Relaxed crystal structures

CuPN2 (I-42d), relaxed in B3LYP:
{"group": "I-42d", "cell": {"a": 4.539, "c": 7.685}, "sites": [["Cu", "4a", 0, 0, 0], ["P", "4b", 0, 0, 0.5], ["N", "8d", 0.3425, 0.25, 0.125]]}

Cu7AuP8N16 (I-4), relaxed in B3LYP:
{"group": "I-4", "cell": {"a": 6.499, "c": 15.361}, "sites": [["Cu", "2a", 0, 0, 0], ["Cu", "2b", 0, 0, 0.5], ["Cu", "2c", 0, 0.5, 0.25], ["Cu", "8g", 0.2462, 0.2486, 0.1239], ["Au", "2d", 0, 0.5, 0.75], ["P", "4e", 0, 0, 0.2507], ["P", "4f", 0, 0.5, 0.5008], ["P", "8g", 0.2476, 0.7486, 0.1239], ["N", "8g", 0.0474, 0.2993, 0.4385], ["N", "8g", 0.0483, 0.7978, 0.1881], ["N", "8g", 0.0485, 0.2965, 0.9379], ["N", "8g", 0.05, 0.8081, 0.6833]]}

Cu7PtP8N16 (I-4), relaxed in B3LYP:
{"group": "I-4", "cell": {"a": 6.485, "c": 15.335}, "sites": [["Cu", "2a", 0, 0, 0], ["Cu", "2b", 0, 0, 0.5], ["Cu", "2c", 0, 0.5, 0.25], ["Cu", "8g", 0.2469, 0.2503, 0.6246], ["Pt", "2d", 0, 0.5, 0.75], ["P", "4e", 0, 0, 0.2511], ["P", "4f", 0, 0.5, 0.0001], ["P", "8g", 0.2487, 0.2504, 0.3757], ["N", "8g", 0.0472, 0.203, 0.3129], ["N", "8g", 0.0468, 0.7024, 0.0624], ["N", "8g", 0.0489, 0.7034, 0.5613], ["N", "8g", 0.0502, 0.1956, 0.8134]]}

SrCu7P8N16 (I-4), relaxed in B3LYP:
{"group": "I-4", "cell": {"a": 6.669, "c": 15.12}, "sites": [["Sr", "2a", 0, 0, 0], ["Cu", "2b", 0, 0, 0.5], ["Cu", "2c", 0, 0.5, 0.25], ["Cu", "2d", 0, 0.5, 0.75], ["Cu", "8g", 0.2253, 0.2451, 0.3686], ["P", "4e", 0, 0, 0.2451], ["P", "4f", 0, 0.5, 0.5019], ["P", "8g", 0.242, 0.2447, 0.6268], ["N", "8g", 0.0495, 0.1959, 0.6917], ["N", "8g", 0.0496, 0.1972, 0.1818], ["N", "8g", 0.0539, 0.7002, 0.4394], ["N", "8g", 0.058, 0.6836, 0.9321]]}

KCu7P8N16 (I-4), no spin, relaxed in B3LYP:
{"group": "I-4", "cell": {"a": 6.603, "c": 15.148}, "sites": [["Cu", "2a", 0, 0, 0], ["Cu", "2b", 0, 0, 0.5], ["Cu", "2c", 0, 0.5, 0.25], ["Cu", "8g", 0.2396, 0.2566, 0.121], ["K", "2d", 0, 0.5, 0.75], ["P", "4e", 0, 0, 0.2529], ["P", "4f", 0, 0.5, 0.5038], ["P", "8g", 0.2464, 0.7449, 0.1241], ["N", "8g", 0.0494, 0.303, 0.4409], ["N", "8g", 0.0506, 0.7994, 0.1889], ["N", "8g", 0.0483, 0.2987, 0.9343], ["N", "8g", 0.0556, 0.8169, 0.6806]]}

Cu7MgP8N16 (I-4), no spin, relaxed in B3LYP:
{"group": "I-4", "cell": {"a": 6.449, "c": 15.338}, "sites": [["Cu", "2a", 0, 0, 0], ["Cu", "2b", 0, 0, 0.5], ["Cu", "2c", 0, 0.5, 0.25], ["Cu", "8g", 0.2479, 0.2538, 0.1236], ["Mg", "2d", 0, 0.5, 0.75], ["P", "4e", 0, 0, 0.2488], ["P", "4f", 0, 0.5, 0.5003], ["P", "8g", 0.2484, 0.7493, 0.1243], ["N", "8g", 0.0459, 0.2959, 0.4377], ["N", "8g", 0.0461, 0.7962, 0.187], ["N", "8g", 0.0452, 0.2977, 0.9363], ["N", "8g", 0.0472, 0.7926, 0.6891]]}

AgCu7P8N16 (I-4), relaxed in B3LYP:
{"group": "I-4", "cell": {"a": 6.498, "c": 15.319}, "sites": [["Ag", "2a", 0, 0, 0], ["Cu", "2b", 0, 0, 0.5], ["Cu", "2c", 0, 0.5, 0.25], ["Cu", "2d", 0, 0.5, 0.75], ["Cu", "8g", 0.2464, 0.2494, 0.3738], ["P", "4e", 0, 0, 0.2488], ["P", "4f", 0, 0.5, 0.501], ["P", "8g", 0.248, 0.248, 0.6258], ["N", "8g", 0.0474, 0.2007, 0.6887], ["N", "8g", 0.0479, 0.2032, 0.187], ["N", "8g", 0.0482, 0.7023, 0.4381], ["N", "8g", 0.0498, 0.6931, 0.9337]]}

AgCu7P8N16 (I-4), relaxed in PBEsol:
{"group": "I-4", "cell": {"a": 6.319, "c": 15.481}, "sites": [["Ag", "2a", 0, 0, 0], ["Cu", "2b", 0, 0, 0.5], ["Cu", "2c", 0, 0.5, 0.25], ["Cu", "2d", 0, 0.5, 0.75], ["Cu", "8g", 0.2463, 0.2503, 0.3743], ["P", "4e", 0, 0, 0.2485], ["P", "4f", 0, 0.5, 0.5011], ["P", "8g", 0.2473, 0.7526, 0.374], ["N", "8g", 0.0392, 0.2083, 0.6889], ["N", "8g", 0.0403, 0.2112, 0.1869], ["N", "8g", 0.0406, 0.7101, 0.4383], ["N", "8g", 0.0415, 0.6986, 0.9326]]}

NaCu7P8N16 (I-4), relaxed in B3LYP:
{"group": "I-4", "cell": {"a": 6.489, "c": 15.236}, "sites": [["Na", "2a", 0, 0, 0], ["Cu", "2b", 0, 0, 0.5], ["Cu", "2c", 0, 0.5, 0.25], ["Cu", "2d", 0, 0.5, 0.75], ["Cu", "8g", 0.2463, 0.2477, 0.3742], ["P", "4e", 0, 0, 0.2483], ["P", "4f", 0, 0.5, 0.0011], ["P", "8g", 0.2473, 0.751, 0.3749], ["N", "8g", 0.0467, 0.7975, 0.8144], ["N", "8g", 0.0473, 0.7987, 0.311], ["N", "8g", 0.0476, 0.2971, 0.5621], ["N", "8g", 0.0492, 0.3035, 0.0647]]}

Cu7PdP8N16 (I-4), relaxed in B3LYP:
{"group": "I-4", "cell": {"a": 6.487, "c": 15.295}, "sites": [["Cu", "2a", 0, 0, 0], ["Cu", "2b", 0, 0, 0.5], ["Cu", "2c", 0, 0.5, 0.25], ["Cu", "8g", 0.249, 0.2501, 0.6246], ["Pd", "2d", 0, 0.5, 0.75], ["P", "4e", 0, 0, 0.2504], ["P", "4f", 0, 0.5, 0.5005], ["P", "8g", 0.2487, 0.2512, 0.3755], ["N", "8g", 0.0473, 0.2029, 0.3127], ["N", "8g", 0.0469, 0.7021, 0.062], ["N", "8g", 0.0482, 0.7031, 0.5623], ["N", "8g", 0.0499, 0.1958, 0.8137]]}

LiCu7P8N16 (I-4), relaxed in B3LYP:
{"group": "I-4", "cell": {"a": 6.413, "c": 15.309}, "sites": [["Li", "2a", 0, 0, 0], ["Cu", "2b", 0, 0, 0.5], ["Cu", "2c", 0, 0.5, 0.25], ["Cu", "2d", 0, 0.5, 0.75], ["Cu", "8g", 0.2482, 0.2513, 0.3755], ["P", "4e", 0, 0, 0.2497], ["P", "4f", 0, 0.5, 0.0001], ["P", "8g", 0.2494, 0.7495, 0.3755], ["N", "8g", 0.0461, 0.2938, 0.0613], ["N", "8g", 0.0456, 0.2959, 0.5627], ["N", "8g", 0.046, 0.7959, 0.3124], ["N", "8g", 0.0456, 0.7966, 0.8134]]}

CaCu7P8N16 (I-4), relaxed in B3LYP:
{"group": "I-4", "cell": {"a": 6.593, "c": 15.175}, "sites": [["Ca", "2a", 0, 0, 0], ["Cu", "2b", 0, 0, 0.5], ["Cu", "2c", 0, 0.5, 0.25], ["Cu", "2d", 0, 0.5, 0.75], ["Cu", "8g", 0.2381, 0.2447, 0.3713], ["P", "4e", 0, 0, 0.2467], ["P", "4f", 0, 0.5, 0.5003], ["P", "8g", 0.2444, 0.2462, 0.6263], ["N", "8g", 0.0482, 0.1984, 0.183], ["N", "8g", 0.0485, 0.1985, 0.6903], ["N", "8g", 0.0513, 0.7014, 0.4385], ["N", "8g", 0.0533, 0.6916, 0.9348]]}
